Relaxed structures: amorphous SiO2/HfO2 with an oxide layer of 75% Sc and 25% Ca

Each slab has the added oxide between SiO2 below and HfO2 above. Learned potentials melted, quenched and relaxed it. DFT then relaxed only its middle, for up to 12 steps.

A slab (Ca2Hf24O107Sc6Si24), relaxed in r2SCAN:
163
Lattice="10.5 0 0 0 10.5 0 0 0 28" pbc="T T F"
O 3.003 5.303 5.026
O 2.218 7.992 5.059
O 0.328 6.162 5.259
O 0.389 10.054 5.296
O 3.007 0.001 5.589
O 3.948 2.685 5.579
Si 1.937 6.441 5.564
O 8.006 0.011 5.717
O 5.602 4.932 5.806
O 9.13 8.247 5.785
Si 1.809 9.397 5.821
Si 4.059 4.326 5.872
O 8.254 5.712 6.024
Si 9.542 6.713 6.137
Si 9.46 9.825 6.08
Si 3.913 1.186 6.298
O 5.473 0.71 6.454
Si 6.841 5.403 6.803
Si 6.946 0.243 6.96
O 2.064 6.485 7.189
O 3.537 4.511 7.352
O 1.465 8.93 7.384
O 6.519 6.773 7.627
O 9.767 10.467 7.57
O 3.166 1.264 7.744
O 10.076 6.903 7.663
O 6.835 9.361 7.83
O 7.665 1.368 7.911
O 7.048 4.171 7.858
Si 1.074 7.456 8.024
Si 9.141 1.09 8.586
Si 6.793 7.977 8.685
O 10.055 2.446 8.822
Si 3.359 4.471 8.938
O 2.013 3.603 9.183
Si 3.104 0.893 9.326
Si 6.402 4.041 9.343
O 4.816 3.93 9.371
O 3.636 9.888 9.453
O 1.229 7.46 9.623
O 5.475 8.032 9.609
O 8.032 7.562 9.652
Si 0.873 2.623 9.761
O 3.178 5.822 9.778
O 1.579 1.155 9.863
O 9.255 0.342 10.045
O 7.001 2.694 10.014
O 4.012 1.799 10.313
O 6.744 5.325 10.277
Si 4.471 8.942 10.479
O 9.289 5.392 10.695
Si 7.954 6.31 10.688
Si 2.326 6.856 10.67
O 0.325 3.238 11.156
O 3.326 8.027 11.17
Si 9.104 0.052 11.628
Si 7.202 2.296 11.553
O 5.293 9.722 11.593
Si 9.686 4.201 11.762
O 7.647 0.775 11.887
Si 4.085 2.251 11.869
O 1.64 6.264 12.009
O 8.886 8.986 11.985
O 8.311 3.33 12.096
O 7.607 6.839 12.229
O 5.741 2.208 12.27
O 3.62 3.692 12.309
O 10.195 0.551 12.703
O 3.515 1.01 12.727
Si 8.004 8.225 13.101
Sc 5.652 0.131 13.232
O 9.947 4.907 13.159
Si 2.154 6.627 13.547
O 3.71 6.322 13.655
O 1.801 8.221 13.738
Sc 2.47 10.121 13.694
Sc 4.571 4.589 13.86
O 6.946 9.161 13.864
Sc 8.344 5.549 14.037
O 6.574 4.702 14.123
O 8.736 7.505 14.38
O 7.948 1.619 14.488
O 0.424 2.721 14.506
O 4.256 9.773 14.497
Hf 9.811 1.046 14.675
O 4.959 2.575 14.803
O 1.328 5.861 14.802
Sc 6.919 3.037 15.222
O 1.317 0.111 15.264
Ca 0.443 8.232 15.496
O 9.329 9.811 15.558
Hf 0.556 4.176 15.678
O 8.935 4.618 15.764
O 4.139 4.786 15.905
Sc 7.793 8.832 16.148
O 5.912 7.7 16.372
Hf 4.613 9.322 16.392
Hf 4.164 2.749 16.6
O 6.36 10.295 16.714
O 3.504 0.759 16.843
O 2.092 3.031 16.75
O 3.272 7.777 16.823
O 10.083 1.686 16.86
O 9.476 7.338 16.992
O 6.262 2.571 17.05
Hf 1.512 0.885 17.174
Hf 4.863 6.134 17.193
O 6.65 5.286 17.547
Hf 8.666 5.505 17.708
O 0.01 4.361 17.814
O 1.14 9.492 18.059
O 4.392 4.074 18.328
O 8.174 9.375 18.354
Hf 9.688 2.551 18.637
O 4.597 9.43 18.56
Hf 2.834 8.216 18.739
Hf 9.815 8.323 18.726
Hf 6.397 10.483 18.718
Hf 6.263 3.413 18.82
O 8.247 3.974 18.951
Ca 2.226 4.171 18.964
O 1.055 1.794 19.106
O 4.234 6.71 19.063
O 7.991 1.464 19.192
O 5.165 1.583 19.184
O 8.518 6.797 19.242
O 1.182 7.029 19.176
O 2.904 2.912 20.843
O 6.401 2.913 20.839
O 9.902 2.914 20.84
O 2.904 8.159 20.826
O 6.408 8.163 20.826
O 9.911 8.16 20.824
O 2.906 0.385 21.03
O 6.404 0.386 21.034
O 9.907 0.386 21.028
O 2.908 5.63 21.026
O 6.406 5.633 21.018
O 9.906 5.632 21.024
Hf 1.156 1.501 21.322
Hf 4.655 1.502 21.326
Hf 8.156 1.502 21.323
Hf 1.157 6.747 21.306
Hf 4.656 6.749 21.305
Hf 8.156 6.75 21.304
Hf 2.906 4.165 22.424
Hf 6.405 4.168 22.42
Hf 9.904 4.166 22.422
Hf 2.905 9.408 22.414
Hf 6.406 9.411 22.416
Hf 9.908 9.409 22.412
O 1.156 0.054 22.844
O 4.652 0.057 22.849
O 8.159 0.058 22.844
O 1.151 2.867 22.797
O 4.657 2.87 22.8
O 8.154 2.872 22.796
O 1.156 5.31 22.84
O 4.657 5.314 22.84
O 8.153 5.316 22.838
O 1.156 8.111 22.782
O 4.659 8.117 22.777
O 8.159 8.117 22.777

A slab (Ca2Hf24O107Sc6Si24), relaxed in r2SCAN:
163
Lattice="10.5 0 0 0 10.5 0 0 0 29" pbc="T T F"
O 5.545 3.432 5.447
O 0.218 3.483 5.442
O 7.656 1.917 5.516
O 2.867 2.865 5.481
O 0.972 0.906 5.579
O 0.403 8.743 5.636
O 8.999 10.304 5.635
O 10.279 6.094 5.753
O 8.203 4.44 5.852
Si 1.363 2.436 5.969
Si 7.058 3.302 6.064
Si 9.795 4.607 6.203
O 2.228 7.192 6.165
Si 0.024 10.211 6.157
Si 4.264 2.882 6.327
Si 7.805 0.562 6.381
Si 0.621 7.326 6.376
O 6.435 10.212 6.376
O 4.045 9.175 6.626
O 4.459 1.349 6.855
Si 3.308 7.849 7.174
Si 5.028 10.358 7.159
O 4.31 6.599 7.464
O 1.403 2.57 7.591
O 6.815 3.069 7.635
O 4.238 3.925 7.584
O 10.083 4.404 7.814
O 0.079 10.281 7.795
O 8.265 0.832 7.926
O 2.075 5.135 7.996
O 0.199 7.421 7.96
Si 3.682 5.298 8.218
Si 1.043 3.939 8.39
O 2.537 8.238 8.563
O 5.268 10.115 8.738
Si 9.358 0.05 8.847
O 8.557 9.159 9.148
Si 6.843 3.434 9.19
Si 1.145 7.78 9.252
O 6.744 5.032 9.527
O 3.681 5.312 9.848
O 5.554 2.736 9.879
O 8.161 2.912 10.022
O 1.277 3.896 9.992
O 9.879 0.655 10.24
O 0.616 8.932 10.198
O 1.347 6.527 10.279
Si 5.125 9.75 10.33
Si 2.179 5.183 10.532
O 8.161 6.985 10.553
Si 8.057 8.601 10.573
O 6.527 9.06 10.805
Si 7.158 5.784 10.914
O 4.003 8.768 10.919
O 4.892 0.618 11.208
Si 10.414 9.939 11.271
Si 5.359 2.142 11.365
Si 8.149 3.067 11.645
O 9.017 9.191 11.734
O 7.947 4.687 11.907
O 6.006 6.296 11.899
O 2.448 4.899 12.092
O 6.786 2.308 12.163
O 4.18 2.888 12.161
O 0.85 10.381 12.419
O 9.442 2.604 12.462
Sc 4.665 7.721 12.483
O 1.68 2.387 12.832
Si 2.862 3.533 12.844
Ca 2.8 10.255 13.234
Si 0.144 2.525 13.545
O 5.333 9.252 13.534
O 2.897 7.915 13.678
Ca 6.96 5.656 14.002
O 3.179 3.834 14.387
O 4.848 6.44 14.408
O 0.459 3.778 14.513
O 0.008 1.361 14.673
Si 3.576 7.316 15
O 6.077 3.867 15.055
O 7.465 7.672 15.094
O 2.537 0.83 15.345
Hf 6.169 9.445 15.285
O 7.649 0.369 15.445
Hf 1.892 2.66 15.602
Sc 4.476 4.721 15.776
Sc 6.531 2.123 15.905
O 4.147 8.555 15.948
O 5.156 0.501 16.097
Sc 9.358 1.002 16.25
O 3.071 6.331 16.191
O 8.487 2.814 16.268
O 3.613 3.147 16.787
Hf 8.146 7.527 16.919
Sc 3.347 10.342 16.872
O 9.391 9.123 17.125
O 0.728 2.606 17.227
O 6.406 8.534 17.281
O 7.995 5.581 17.447
O 5.304 5.518 17.602
O 0.239 5.391 17.668
Sc 4.301 7.252 17.738
O 1.643 9.388 17.705
Hf 9.329 3.924 17.776
O 6.161 2.291 17.889
O 9.309 1.862 18.512
Hf 4.177 2.699 18.636
O 4.165 9.18 18.617
O 2.852 1.167 18.666
O 2.792 6.973 19.044
Hf 6.634 5.447 19.137
O 8.069 7.761 19.077
Hf 9.589 9.134 19.074
Hf 1.01 2.058 19.161
O 2.56 3.802 19.18
Hf 1.403 5.487 19.205
O 7.956 3.884 19.337
Hf 6.266 9.161 19.256
O 7.969 10.37 19.3
Hf 7.386 1.868 19.4
Hf 2.279 8.898 19.402
O 5.559 7.241 19.723
O 0.36 7.589 19.745
O 0.39 0.155 19.795
O 5.588 0.553 19.813
O 0.107 3.844 19.766
O 5.38 3.913 19.812
O 1.481 2.109 21.405
O 6.731 2.108 21.404
O 1.483 5.61 21.407
O 6.733 5.61 21.406
O 1.482 9.108 21.405
O 6.733 9.108 21.406
O 4.204 2.107 21.6
O 9.454 2.106 21.599
O 4.204 5.605 21.601
O 9.455 5.605 21.601
O 4.205 9.104 21.601
O 9.454 9.106 21.601
Hf 0.068 0.356 21.888
Hf 5.317 0.356 21.888
Hf 0.069 3.855 21.889
Hf 5.318 3.855 21.889
Hf 0.068 7.357 21.889
Hf 5.319 7.355 21.89
Hf 2.732 2.104 22.989
Hf 7.981 2.104 22.989
Hf 2.732 5.604 22.991
Hf 7.983 5.604 22.991
Hf 2.733 9.103 22.991
Hf 7.982 9.104 22.989
O 1.436 0.358 23.362
O 3.878 0.354 23.411
O 6.686 0.359 23.362
O 9.128 0.354 23.412
O 1.436 3.858 23.363
O 3.878 3.854 23.415
O 6.687 3.858 23.361
O 9.128 3.854 23.413
O 1.436 7.36 23.365
O 3.877 7.352 23.413
O 6.685 7.358 23.364
O 9.127 7.354 23.413

A slab (Ca2Hf24O107Sc6Si24), relaxed in r2SCAN:
163
Lattice="10.5 0 0 0 10.5 0 0 0 29" pbc="T T F"
O 1.528 5.65 5.443
O 10.086 7.745 5.542
O 2.357 2.89 5.644
O 7.409 8.107 5.63
O 4.692 8.739 5.584
O 2.846 0.21 5.691
O 0.362 1.265 5.718
O 3.949 4.829 6.068
Si 0.961 7.053 6.124
O 2.122 8.178 6.063
O 8.904 10.155 6.112
Si 1.901 1.433 6.206
Si 2.369 4.428 6.198
O 8.444 2.309 6.343
Si 8.849 8.543 6.263
Si 3.306 9.261 6.29
O 6.804 4.389 6.356
Si 5.981 8.136 6.394
Si 9.491 1.085 6.564
Si 5.364 5.053 6.838
O 5.612 6.641 6.877
Si 8.04 3.655 7.167
O 9.398 4.539 7.419
O 0.579 6.617 7.642
O 1.598 4.3 7.653
O 6.166 9.104 7.702
O 1.927 1.31 7.839
O 8.875 8.168 7.838
O 3.611 9.394 7.89
O 9.86 1.13 8.151
Si 0.256 5.11 8.157
O 5.057 4.369 8.268
O 7.438 3.297 8.644
Si 4.966 9.235 8.781
Si 0.757 1.27 8.955
Si 6.023 3.652 9.359
Si 8.966 8.078 9.44
O 4.843 7.775 9.519
O 0.502 5.298 9.716
O 5.255 2.357 9.879
O 0.362 2.552 9.942
O 10.443 8.542 9.874
O 4.991 10.328 9.889
O 1.226 0.19 10.061
O 7.728 8.906 10.096
O 8.9 6.647 10.327
O 3.643 5.435 10.373
Si 3.977 7.021 10.632
O 6.176 4.631 10.67
Si 5.359 1.062 10.851
Si 0.299 9.715 10.945
Si 10.213 5.842 10.99
O 2.709 7.848 11.097
O 6.937 0.808 11.179
O 9.389 10.372 11.326
Si 7.83 9.989 11.372
Si 0.056 3.009 11.495
Si 4.782 4.987 11.498
O 9.71 4.454 11.646
O 5.002 6.611 11.898
O 4.361 1.144 12.066
O 0.623 6.595 12.119
Ca 7.209 6.96 12.086
O 9.539 2.083 12.332
O 1.411 3.239 12.304
O 0.975 9.188 12.293
Si 1.785 7.79 12.456
O 7.4 9.113 12.633
O 4.392 4.034 12.659
Sc 3.165 2.504 12.873
O 8.402 6.169 13.637
O 2.623 7.629 13.783
Si 9.387 1.589 13.883
Ca 10.135 4.954 14.121
O 7.926 0.919 14.233
O 0.108 0.672 14.345
Sc 7.093 9.447 14.64
O 2.85 2.014 14.698
O 6.017 7.589 14.748
O 9.342 2.938 14.815
O 5.228 10.029 15.008
Sc 4.092 8.337 15.159
Hf 7.551 6.346 15.428
O 6.625 4.556 15.512
Sc 7.501 2.379 15.736
Sc 4.244 1.052 15.84
Sc 1.304 1.2 15.764
O 8.467 8.55 15.837
O 2.61 10.071 15.89
O 9.247 5.403 16.139
O 5.622 2.398 16.252
O 3.654 7.786 17.09
O 8.04 0.832 17.2
O 3.18 2.115 17.331
O 0.618 2.877 17.311
O 0.471 0.227 17.423
Hf 5.878 4.268 17.411
O 6.934 6.158 17.442
O 0.497 8.25 17.45
O 3.962 5.001 17.471
Hf 9.174 9.444 17.523
O 7.758 3.368 17.599
O 0.843 5.417 17.709
Hf 2.221 9.261 17.733
Hf 9.59 4.3 17.755
O 4.448 10.265 17.787
Hf 2.291 3.966 18.006
O 7.086 8.966 17.968
Si 5.683 9.491 18.535
O 5.658 2.68 18.907
Hf 3.913 6.613 18.919
Hf 7.689 1.74 18.988
Hf 0.442 6.912 19.015
O 9.13 7.977 19.011
Hf 0.513 1.487 19.059
Hf 4.007 1.502 19.072
Hf 7.291 7.074 19.123
O 9.439 2.75 19.297
O 2.275 7.852 19.27
O 5.354 8.106 19.335
O 2.269 0.103 19.396
O 9.233 5.498 19.375
O 9.256 0.2 19.456
O 2.249 2.685 19.536
O 5.729 5.507 19.479
O 5.963 0.223 19.567
O 2.427 5.324 19.564
O 0.518 1.337 21.161
O 4.019 1.336 21.163
O 7.521 1.339 21.163
O 0.521 6.586 21.161
O 4.02 6.586 21.158
O 7.52 6.588 21.16
O 0.524 4.06 21.357
O 4.022 4.059 21.358
O 7.522 4.061 21.356
O 0.526 9.311 21.359
O 4.022 9.31 21.358
O 7.522 9.312 21.357
Hf 2.273 5.174 21.645
Hf 5.772 5.175 21.644
Hf 9.273 5.175 21.643
Hf 2.275 10.425 21.648
Hf 5.772 10.425 21.648
Hf 9.274 10.425 21.645
Hf 0.523 2.588 22.746
Hf 4.022 2.589 22.747
Hf 7.523 2.589 22.746
Hf 0.523 7.838 22.745
Hf 4.022 7.837 22.745
Hf 7.521 7.839 22.745
O 2.27 1.297 23.118
O 5.772 1.296 23.118
O 9.273 1.293 23.118
O 2.274 6.546 23.115
O 5.771 6.545 23.115
O 9.271 6.543 23.115
O 2.273 3.738 23.175
O 5.773 3.737 23.172
O 9.273 3.734 23.168
O 2.273 8.987 23.177
O 5.772 8.986 23.173
O 9.273 8.983 23.169

A slab (Ca2Hf24O107Sc6Si24), relaxed in r2SCAN:
163
Lattice="10.5 0 0 0 10.5 0 0 0 29" pbc="T T F"
O 2.196 9.582 5.326
O 3.457 1.497 5.466
O 4.907 9.695 5.485
O 2.229 6.995 5.611
O 3.56 4.339 5.709
O 10.252 8.343 5.842
Si 3.481 10.419 5.897
Si 1.383 8.343 6.045
O 7.583 8.795 6.096
Si 3.714 2.834 6.396
Si 2.72 5.62 6.375
O 10.402 2.577 6.606
Si 6.082 9.27 6.561
O 9.355 0.16 6.682
O 1.267 4.969 6.696
Si 9.071 9.065 6.753
O 5.261 2.635 6.916
O 6.335 0.138 7.377
Si 0.986 3.529 7.37
O 5.471 8.047 7.425
Si 9.438 1.567 7.462
O 2.467 2.821 7.492
O 3.37 10.364 7.537
O 7.912 2.169 7.615
O 3.667 6.087 7.622
Si 6.341 1.71 7.732
O 1.453 8.596 7.651
O 9.073 8.654 8.341
Si 4.519 7.212 8.434
Si 2.511 9.425 8.555
O 0.241 3.894 8.743
O 10.253 1.353 8.856
O 9.43 6.233 9.082
O 3.45 8.221 9.145
O 5.84 1.873 9.217
O 5.332 6.424 9.558
Si 8.969 7.686 9.641
O 1.762 10.284 9.671
Si 10.2 4.98 9.811
Si 0.677 0.917 10.1
O 7.502 7.574 10.33
Si 5.444 1.562 10.702
O 1.543 2.117 10.76
O 9.123 4.277 10.819
O 0.941 5.424 10.805
O 10.006 8.236 10.762
O 4.937 0.034 10.937
Si 6.127 6.876 10.893
O 4.201 2.505 11.072
O 10.218 0.29 11.248
O 6.828 1.845 11.508
O 5.207 8 11.685
Si 2.761 2.406 11.803
O 6.255 5.644 11.898
Si 10.402 9.307 11.897
Si 5.395 9.534 12.126
O 2.588 3.931 12.347
Si 1.363 4.976 12.313
O 6.994 9.74 12.255
Si 9.125 4.633 12.409
O 1.329 9.145 12.576
O 9.076 6.206 12.704
O 2.837 1.354 13.03
Si 7.163 2.245 13.021
O 0.098 4.203 13.02
O 7.997 3.643 13.097
O 1.811 6.254 13.217
O 9.342 9.231 13.182
O 4.67 9.939 13.546
Si 7.912 9.955 13.549
Sc 5.918 4.822 13.64
O 5.727 2.651 13.661
O 7.953 1.062 13.822
Sc 2.549 9.881 13.881
Sc 8.569 7.248 14.296
O 4.155 5.672 14.409
O 7.336 5.783 14.537
Si 2.772 6.561 14.479
Sc 4.198 1.659 14.67
O 7.424 8.99 14.734
O 3.077 8.102 14.784
O 2.607 0.479 15.623
O 3.033 3.028 15.574
Ca 5.318 8.943 15.706
O 5.801 4.098 15.841
O 2.127 5.888 15.865
O 9.387 6.686 16.086
O 5.197 1.02 16.32
Hf 3.997 4.639 16.277
Sc 7.465 5.191 16.416
O 9.311 3.749 16.515
Sc 0.257 5.06 16.464
O 6.201 6.886 16.524
Hf 2.293 1.8 17.16
O 0.424 1.177 17.641
O 1.257 3.689 17.683
O 7.753 1.047 17.835
O 0.464 8.831 17.827
Hf 5.885 2.014 17.871
O 4.067 3.132 17.934
O 7.272 3.551 17.921
O 4.19 5.813 17.905
O 4.368 8.595 17.925
Hf 9.28 2.308 18.009
Hf 9.343 7.625 18.024
O 7.582 8.731 17.98
Ca 2.333 7.334 18.058
O 0.184 6.041 18.295
O 7.903 6.125 18.439
Hf 5.91 7.249 18.407
O 2.661 0.545 18.76
O 5.711 0.583 19.277
Hf 0.683 10.116 19.306
Hf 7.665 10.091 19.449
Hf 0.93 4.552 19.543
Hf 4.111 9.796 19.509
O 9.436 0.666 19.648
Hf 4.055 4.535 19.556
Hf 7.39 4.58 19.626
O 9.388 3.572 19.732
O 2.433 5.793 19.746
O 5.771 5.79 19.84
O 9.361 8.557 19.913
O 5.832 3.248 20
O 5.924 8.642 20.026
O 2.328 8.777 19.957
O 2.41 3.252 20.065
O 0.629 4.512 21.646
O 4.128 4.511 21.648
O 7.631 4.513 21.647
O 0.629 9.761 21.628
O 4.126 9.759 21.628
O 7.628 9.76 21.63
O 0.631 1.989 21.837
O 4.133 1.987 21.837
O 7.632 1.989 21.838
O 0.629 7.234 21.829
O 4.13 7.235 21.831
O 7.63 7.234 21.83
Hf 2.382 3.103 22.133
Hf 5.881 3.103 22.134
Hf 9.381 3.105 22.133
Hf 9.381 8.35 22.113
Hf 2.38 8.352 22.113
Hf 5.881 8.351 22.113
Hf 0.631 0.514 23.216
Hf 4.131 0.513 23.216
Hf 7.632 0.514 23.217
Hf 0.63 5.77 23.226
Hf 4.13 5.771 23.227
Hf 7.63 5.771 23.227
O 2.378 4.479 23.602
O 5.88 4.479 23.601
O 9.379 4.479 23.602
O 2.379 6.92 23.646
O 5.88 6.921 23.648
O 9.38 6.92 23.648
O 2.381 9.726 23.581
O 5.879 9.725 23.58
O 9.383 9.724 23.581
O 2.382 1.664 23.652
O 5.883 1.663 23.655
O 9.381 1.663 23.655

A slab (Ca2Hf24O107Sc6Si24), relaxed in r2SCAN:
163
Lattice="10.5 0 0 0 10.5 0 0 0 29" pbc="T T F"
O 2.8 1.732 5.341
O 3.78 4.45 5.435
O 2.109 9.531 5.574
O 5.702 6.305 5.689
O 2.849 6.98 5.766
Si 3.501 2.99 6.124
Si 4.111 5.93 6.085
O 8.087 7.658 6.16
Si 2.239 0.499 6.272
Si 1.842 8.138 6.415
O 0.204 7.961 6.472
O 4.866 2.257 6.614
O 8.111 5.045 6.562
Si 7.133 6.383 6.562
O 0.777 1.049 6.699
O 9.102 10.183 6.677
Si 9.228 8.556 6.929
O 8.94 2.442 6.987
Si 9.775 1.052 7.286
O 2.535 3.349 7.388
O 3.264 0.193 7.553
Si 8.142 3.76 7.587
O 4.159 5.885 7.709
O 6.579 3.515 7.865
O 2.259 8.384 7.984
Si 5.511 2.351 8.088
O 6.653 6.576 8.104
O 4.837 8.443 8.118
Si 3.508 9.333 8.447
O 8.918 8.432 8.52
Si 5.133 6.892 8.552
O 6.283 1.079 8.734
O 9.939 0.973 8.906
Si 2.794 3.078 8.957
O 8.663 4.085 9.098
O 4.367 2.756 9.157
O 1.897 1.791 9.516
O 2.489 4.311 9.924
Si 9.053 9.057 10.026
O 3.211 9.553 10.02
O 4.997 6.808 10.125
Si 6.846 0.889 10.246
Si 0.509 1.095 10.203
O 1.1 6.496 10.194
O 0.091 9.793 10.217
O 7.865 10.165 10.296
Si 8.847 3.273 10.505
Sc 1.478 8.343 10.596
O 7.494 2.349 10.715
O 10.148 2.368 10.841
Si 1.958 5.419 10.96
O 9.063 7.889 11.066
O 5.551 0.886 11.202
Si 4.807 6.19 11.619
Sc 3.598 0.369 11.658
O 1.329 0.703 11.75
O 8.941 4.369 11.703
O 5.469 4.751 11.71
O 3.176 6.155 11.754
Sc 5.479 2.854 12.1
O 1.103 4.656 12.155
O 3.589 2.236 12.457
O 1.31 8.679 12.465
O 5.5 7.222 12.684
Si 10.088 4.554 12.832
O 4.193 9.575 12.91
Si 0.71 10.102 12.899
Ca 8.33 7.524 13.022
O 9.615 10.202 12.967
Sc 2.166 3.111 13.597
Si 5.313 8.639 13.552
O 6.811 9.265 13.596
O 6.606 2.613 13.664
O 9.518 5.705 13.823
O 10.47 3.441 13.959
O 3.472 4.413 14.219
O 1.416 0.014 14.315
Sc 8.37 10.27 14.477
O 4.842 8.201 15.059
O 8.914 8.479 15.128
Si 6.757 2.501 15.229
O 2.036 2.231 15.448
O 9.92 1.161 15.481
Si 1.04 0.942 15.604
O 7.258 1.03 15.733
Hf 9.782 4.644 15.662
O 7.973 3.419 15.867
O 1.179 5.415 15.877
O 5.391 2.843 16.033
Hf 4.107 4.259 15.983
O 8.669 5.997 16.634
O 5.236 5.729 16.686
Hf 4.784 7.713 16.907
Hf 8.681 7.992 16.968
O 1.23 0.249 17.097
Hf 8.758 1.683 17.11
O 10.067 3.296 17.271
Si 1.776 5.636 17.345
O 6.676 8.376 17.377
O 8.925 10.116 17.407
O 2.842 4.352 17.628
O 2.757 6.907 17.603
O 3.725 9.228 17.861
Ca 7.208 4.948 18.221
Sc 2.831 0.461 18.312
O 0.467 5.438 18.281
O 10.321 8.099 18.267
O 7.239 2.381 18.429
O 4.368 1.771 18.794
Hf 10.259 10.06 18.929
O 9.694 1.51 19.033
O 1.82 2.074 19.135
Hf 0.102 3.305 19.248
O 8.136 7.056 19.174
O 5.036 7.404 19.306
Hf 3.313 3.409 19.438
Hf 3.05 8.027 19.463
Hf 6.735 8.507 19.464
Hf 10.163 6.593 19.697
Hf 6.092 1.879 19.816
O 1.81 9.78 19.766
O 5.272 3.93 19.904
O 9.082 4.649 19.903
O 5.609 10.211 19.946
O 8.593 9.645 20.001
O 1.688 4.38 20.078
O 1.578 6.997 20.114
O 3.449 3.145 21.578
O 6.949 3.144 21.58
O 10.448 3.146 21.582
O 3.449 8.394 21.579
O 6.948 8.395 21.58
O 10.447 8.396 21.578
O 3.449 0.421 21.774
O 6.949 0.422 21.776
O 10.449 0.423 21.776
O 3.449 5.672 21.776
O 6.95 5.671 21.776
O 10.45 5.674 21.772
Hf 1.698 4.56 22.064
Hf 5.199 4.56 22.064
Hf 8.7 4.559 22.063
Hf 1.698 9.81 22.061
Hf 5.199 9.809 22.063
Hf 8.698 9.81 22.063
Hf 3.449 1.895 23.162
Hf 6.949 1.897 23.164
Hf 10.449 1.895 23.164
Hf 3.449 7.145 23.163
Hf 6.95 7.144 23.163
Hf 10.449 7.144 23.162
O 1.702 3.19 23.536
O 5.195 3.19 23.537
O 8.696 3.191 23.538
O 1.697 8.44 23.534
O 5.198 8.439 23.536
O 8.698 8.44 23.536
O 1.698 0.749 23.586
O 5.199 0.749 23.588
O 8.699 0.751 23.588
O 1.698 5.999 23.588
O 5.2 5.999 23.588
O 8.701 5.999 23.588

A slab (Ca2Hf24O107Sc6Si24), relaxed in r2SCAN:
163
Lattice="10.5 0 0 0 10.5 0 0 0 29" pbc="T T F"
O 2.996 5.014 5.268
O 5.246 6.572 5.608
O 5.366 3.873 5.669
Si 4.455 5.193 5.971
O 0.257 4.085 6.232
O 7.318 8.254 6.203
Si 1.819 4.564 6.335
O 7.016 1.911 6.407
O 10.146 8.079 6.557
Si 5.887 7.631 6.693
O 3.101 0.407 6.789
Si 5.922 2.995 6.929
O 2.465 3.141 6.856
O 4.772 8.794 6.946
O 1.563 6.036 6.999
Si 8.675 8.676 7.041
O 8.685 10.321 7.09
Si 8.118 1.306 7.441
Si 0.922 7.451 7.438
O 2.119 8.527 7.375
Si 3.167 1.871 7.537
Si 3.418 9.474 7.522
O 9.255 2.443 7.552
O 4.248 5.209 7.628
O 4.739 2.2 7.685
Si 10.026 3.853 7.686
O 6.521 4.073 8.02
O 9.201 5.213 8.086
O 6.17 6.789 8.066
Si 5.619 5.339 8.539
O 8.483 7.932 8.466
O 0.644 3.569 8.839
O 7.323 1.287 8.856
O 0.328 7.123 8.931
O 2.486 1.594 8.992
Si 9.276 6.598 8.985
O 3.622 9.763 9.124
Si 1.824 2.926 9.734
O 2.833 4.206 9.806
O 5.148 5.312 10.079
O 3.275 7.117 10.093
O 8.824 6.126 10.42
Si 3.747 8.69 10.356
Si 7.68 1.469 10.47
Si 3.559 5.5 10.517
O 9.229 1.726 10.822
O 5.321 8.671 10.756
O 1.239 2.349 11.127
O 7.158 0.095 11.175
O 6.982 2.771 11.232
O 0.248 10.23 11.167
O 2.913 9.432 11.539
Si 0.112 1.268 11.623
O 7.65 8.051 11.618
Si 6.49 9.217 11.693
Si 8.201 6.511 11.851
O 3.122 5.269 12.029
Sc 9.893 8.77 12.102
O 7.124 5.367 12.188
Si 7.296 3.768 12.473
O 9.413 6.75 12.853
O 1.103 8.083 13.043
Si 2.58 8.843 13.004
O 8.777 3.587 13.145
O 3.523 7.56 13.214
O 5.985 9.389 13.221
O 0.083 1.311 13.264
Sc 2.011 6.157 13.315
O 9.022 9.412 13.649
O 6.169 3.575 13.658
O 4.87 1.138 14.026
O 2.731 9.81 14.276
O 3.571 3.36 14.431
O 0.646 4.554 14.376
Si 5.969 10.481 14.448
Si 5.013 2.676 14.454
Si 9.582 4.077 14.523
Sc 9.226 0.661 14.596
O 7.308 0.812 14.639
Ca 9.517 7.712 14.967
O 8.687 5.333 15.112
O 2.605 6.08 15.229
Ca 4.268 7.743 15.25
Sc 1.681 0.517 15.417
O 9.382 2.839 15.592
Hf 2.337 4.2 15.722
Sc 6.892 4.606 15.682
O 5.511 9.62 15.746
O 10.484 9.936 15.772
O 5.632 2.911 15.931
O 5.795 6.183 15.964
O 1.394 2.404 16.128
O 1.841 0.119 17.354
O 3.839 4.37 17.506
O 1.252 4.625 17.487
O 9.262 7.822 17.54
Hf 10.416 2.794 17.556
O 1.318 7.807 17.637
O 4.114 1.043 17.687
O 6.659 1.022 17.662
O 6.549 4.369 17.698
O 9.285 4.538 17.734
O 4.255 7.856 17.671
O 9.543 0.936 17.751
Sc 5.303 9.895 17.763
Hf 5.19 6.027 17.899
Hf 0.166 9.585 17.861
Hf 5.405 2.578 17.994
Hf 0.122 6.2 18.14
O 1.512 2.542 18.974
O 6.854 9.474 19.009
Hf 2.695 0.812 19.121
Hf 8.014 0.922 19.129
O 6.797 6.394 19.065
Hf 2.613 4.313 19.192
Hf 7.946 4.38 19.226
Hf 2.748 7.953 19.167
Hf 8.056 7.957 19.226
O 6.809 2.666 19.514
O 1.535 6.12 19.537
O 1.5 9.6 19.511
O 4.034 2.741 19.642
O 9.305 2.728 19.558
O 4.035 6.053 19.617
O 9.344 9.637 19.603
O 4.055 9.666 19.587
O 9.309 6.178 19.695
O 2.909 0.918 21.303
O 8.16 0.918 21.292
O 2.91 4.397 21.301
O 8.161 4.396 21.293
O 2.922 7.907 21.298
O 8.173 7.907 21.288
O 0.19 0.909 21.498
O 5.438 0.909 21.497
O 0.19 4.402 21.499
O 5.439 4.402 21.497
O 0.2 7.905 21.489
O 5.449 7.906 21.485
Hf 4.322 2.656 21.789
Hf 9.573 2.655 21.782
Hf 4.334 6.155 21.779
Hf 9.586 6.153 21.775
Hf 4.333 9.656 21.781
Hf 9.586 9.656 21.773
Hf 1.663 0.906 22.889
Hf 6.917 0.907 22.881
Hf 1.665 4.402 22.888
Hf 6.917 4.402 22.881
Hf 1.671 7.904 22.882
Hf 6.923 7.905 22.873
O 8.218 6.154 23.244
O 8.218 9.658 23.242
O 0.516 2.655 23.311
O 2.959 2.658 23.27
O 5.768 2.656 23.31
O 8.21 2.656 23.261
O 0.526 6.158 23.306
O 2.968 6.154 23.252
O 5.778 6.16 23.302
O 0.526 9.652 23.305
O 2.967 9.658 23.253
O 5.779 9.653 23.303
